Relaxed structures: Fm-3m Pd(100) on Fm-3m Ir2P(100)

2 cells of Pd(100) on 1 of Ir2P(100), with [010] along [011]; the film is strained by +0.4% and +0.4% in the plane and −0.4% along its normal. The learned potential PET-MAD placed the film on the substrate, for up to three pairs of terminations. DFT then relaxed up to 6 Å on each side of the interface, with the rest of the substrate held and the rest of the film rigid, and the same atoms of each slab alone.

The interface (10 Ir, 5 P and 12 Pd atoms), relaxed in r2SCAN+rVV10:
27
Lattice="3.911 0 0 0 3.911 0 0 0 38.4" pbc="T T F"
P 1.956 1.954 7.31
Ir 0.002 1.954 8.557
Ir 1.958 3.909 8.556
P 0.002 0 9.939
Ir 0.002 1.955 11.322
Ir 1.958 3.91 11.321
P 1.956 1.956 12.692
Ir 1.956 0 14.075
Ir 0 1.956 14.075
P 0 0 15.44
Ir 1.955 0 16.825
Ir 0 1.956 16.825
P 1.955 1.956 18.172
Ir 1.955 0 19.565
Ir 3.91 1.955 19.565
Pd 1.955 1.955 21.483
Pd 3.91 3.91 21.485
Pd 3.91 1.955 23.423
Pd 1.955 3.91 23.423
Pd 1.955 1.955 25.362
Pd 3.91 3.91 25.362
Pd 3.91 1.955 27.284
Pd 1.955 3.91 27.284
Pd 1.955 1.954 29.203
Pd 3.91 3.909 29.203
Pd 3.91 1.953 31.111
Pd 1.954 3.909 31.111

The strained slab of Fm-3m Pd(100) alone (12 Pd atoms), relaxed in r2SCAN+rVV10:
12
Lattice="3.911 0 0 0 3.911 0 0 0 23.04" pbc="T T F"
Pd 1.957 1.955 6.725
Pd 0.001 3.91 6.726
Pd 0.001 1.954 8.647
Pd 1.956 3.91 8.647
Pd 1.956 1.953 10.565
Pd 0.001 3.909 10.565
Pd 0 1.953 12.48
Pd 1.956 3.909 12.48
Pd 1.956 1.952 14.4
Pd 0 3.908 14.4
Pd 0 1.952 16.307
Pd 1.955 3.907 16.307

The interface (10 Ir, 5 P and 12 Pd atoms), relaxed in r2SCAN+rVV10:
27
Lattice="3.911 0 0 0 3.911 0 0 0 38.4" pbc="T T F"
Ir 0.017 1.954 7.514
Ir 1.966 3.909 7.515
P 0.007 0.002 8.765
Ir 1.958 0 10.192
Ir 0.002 1.956 10.192
P 1.956 1.956 11.56
Ir 1.956 0 12.933
Ir 0 1.956 12.933
P 0 0 14.316
Ir 0.001 1.954 15.688
Ir 1.956 3.909 15.688
P 1.957 1.952 17.045
Ir 0.003 1.949 18.459
Ir 1.958 3.905 18.459
P 0.004 3.903 19.753
Pd 0.007 1.94 21.213
Pd 1.962 3.895 21.213
Pd 1.963 1.939 23.237
Pd 0.008 3.894 23.228
Pd 0.008 1.939 25.174
Pd 1.963 3.894 25.174
Pd 1.963 1.938 27.105
Pd 0.008 3.894 27.105
Pd 0.008 1.938 29.025
Pd 1.963 3.893 29.025
Pd 1.963 1.937 30.933
Pd 0.007 3.893 30.933

The slab of Fm-3m Ir2P(100) alone (10 Ir and 5 P atoms), relaxed in r2SCAN+rVV10:
15
Lattice="3.911 0 0 0 3.911 0 0 0 25.6" pbc="T T F"
Ir 0.017 1.954 6.705
Ir 1.966 3.909 6.706
P 0.007 0.002 7.957
Ir 1.958 0 9.383
Ir 0.002 1.956 9.383
P 1.956 1.956 10.752
Ir 1.956 0 12.124
Ir 0 1.956 12.124
P 0 0 13.507
Ir 1.955 0 14.88
Ir 3.91 1.956 14.88
P 1.954 1.956 16.234
Ir 1.954 0 17.672
Ir 3.909 1.956 17.672
P 3.909 0 18.869
